Relaxed structures: InAs/AlAs0.375Sb0.625 on In0.6875Al0.3125As(001)

Each layer is strained to the substrate's lattice, and an alloy is one quasirandom cell.

Bulk AlAs0.375Sb0.625, strained in its (001) plane (AlAs0.375Sb0.625), relaxed in r2SCAN+rVV10:
{"group": "Pm", "cell": {"a": 8.422, "b": 8.422, "c": 11.985, "beta": 90.0}, "sites": [["Al", "1a", 0.252, 0, 0.3121], ["Al", "1a", 0.2638, 0, 0.8183], ["Al", "1a", 0.7347, 0, 0.8218], ["Al", "1a", 0.7499, 0, 0.3258], ["Al", "1b", 0.2502, 0.5, 0.8079], ["Al", "1b", 0.2626, 0.5, 0.3041], ["Al", "1b", 0.7351, 0.5, 0.3176], ["Al", "1b", 0.7498, 0.5, 0.812], ["Al", "2c", 0.0015, 0.235, 0.5545], ["Al", "2c", 0.0143, 0.2493, 0.0749], ["Al", "2c", 0.4876, 0.2367, 0.0655], ["Al", "2c", 0.4976, 0.2493, 0.5456], ["As", "1a", 0.005, 0, 0.4312], ["As", "1a", 0.4953, 0, 0.9433], ["As", "1a", 0.4962, 0, 0.4322], ["As", "1b", 0.4939, 0.5, 0.4328], ["As", "2c", 0.2555, 0.2461, 0.1933], ["Sb", "1a", 0.003, 0, 0.9419], ["Sb", "1b", 0.0035, 0.5, 0.4331], ["Sb", "1b", 0.004, 0.5, 0.9426], ["Sb", "1b", 0.4962, 0.5, 0.9425], ["Sb", "2c", 0.254, 0.245, 0.6825], ["Sb", "2c", 0.7453, 0.2452, 0.6827], ["Sb", "2c", 0.7466, 0.2459, 0.1913]]}

A superlattice of the two layers (24 Al, 35 As, 24 In and 13 Sb atoms), relaxed in r2SCAN:
96
Lattice="8.4216 0 0 0 8.4216 0 0 0 36.6704" pbc="T T T"
In 4.18 0.01 0.669
In 0.031 0.071 0.736
In 0.031 4.14 0.736
In 4.18 4.201 0.669
As 6.299 0.015 2.242
As 6.299 4.195 2.242
As 2.125 0.015 2.303
As 2.125 4.196 2.303
In 6.295 2.105 3.84
In 2.107 6.316 3.849
In 6.317 6.316 3.808
In 2.126 2.105 3.88
As 4.221 2.105 5.446
As 8.411 2.105 5.407
As 4.222 6.316 5.406
As 8.412 6.316 5.402
In 8.419 -0.001 6.98
In 4.214 4.221 6.994
In 8.419 4.212 6.98
In 4.214 8.411 6.994
As 2.102 4.213 8.559
As 6.32 4.213 8.556
As 2.102 8.419 8.559
As 6.32 8.419 8.556
In 2.106 2.105 10.134
In 6.318 2.105 10.122
In 2.105 6.316 10.137
In 6.317 6.316 10.124
As 4.22 2.105 11.701
As 8.414 2.105 11.701
As 4.22 6.316 11.702
As 8.413 6.316 11.698
In 4.23 0.001 13.274
In 4.23 4.21 13.274
In 8.405 4.214 13.269
In 8.405 8.418 13.269
As 2.103 4.216 14.806
As 2.103 8.416 14.806
As 6.321 4.216 14.878
As 6.321 8.416 14.878
In 2.09 2.105 16.351
In 2.11 6.316 16.371
In 6.331 2.105 16.45
In 6.318 6.316 16.47
As 0.051 2.105 18.013
As 4.161 2.105 17.963
As 0.054 6.316 18.014
As 4.164 6.316 18.012
Al 4.101 0.024 19.317
Al 4.101 4.187 19.317
Al 0.12 4.212 19.352
Al 0.12 8.42 19.352
As 2.127 0.015 20.817
Sb 6.305 0.017 20.791
As 2.127 4.196 20.817
Sb 6.305 4.194 20.791
Al 2.118 2.105 22.232
Al 2.185 6.316 22.17
Al 6.21 6.316 22.331
Al 6.314 2.105 22.391
As 0.037 2.105 23.678
As 4.178 2.105 23.682
Sb 0.027 6.316 23.743
As 4.159 6.316 23.694
Al 4.191 0.007 25.058
Al 4.191 4.204 25.058
Al 0.012 0.137 25.179
Al 0.012 4.074 25.179
Sb 2.142 0.046 26.715
Sb 6.274 0.043 26.716
Sb 2.142 4.165 26.715
Sb 6.274 4.168 26.716
Al 2.108 6.316 28.226
Al 6.316 6.316 28.271
Al 2.222 2.105 28.355
Al 6.183 2.105 28.393
Sb 0.022 2.105 29.843
Sb 0.034 6.316 29.849
Sb 4.182 6.316 29.846
As 4.172 2.105 29.857
Al 4.111 0.114 31.33
Al 4.111 4.097 31.33
Al 0.118 0.006 31.444
Al 0.118 4.205 31.444
As 2.155 0.037 32.863
Sb 6.286 0.039 32.856
As 2.155 4.174 32.863
Sb 6.286 4.171 32.856
Al 2.225 6.316 34.192
Al 2.119 2.105 34.311
Al 6.169 6.316 34.371
Al 6.325 2.105 34.491
As 0.054 2.105 35.74
As 4.176 2.105 35.74
Sb 0.033 6.316 35.695
As 4.147 6.316 35.75
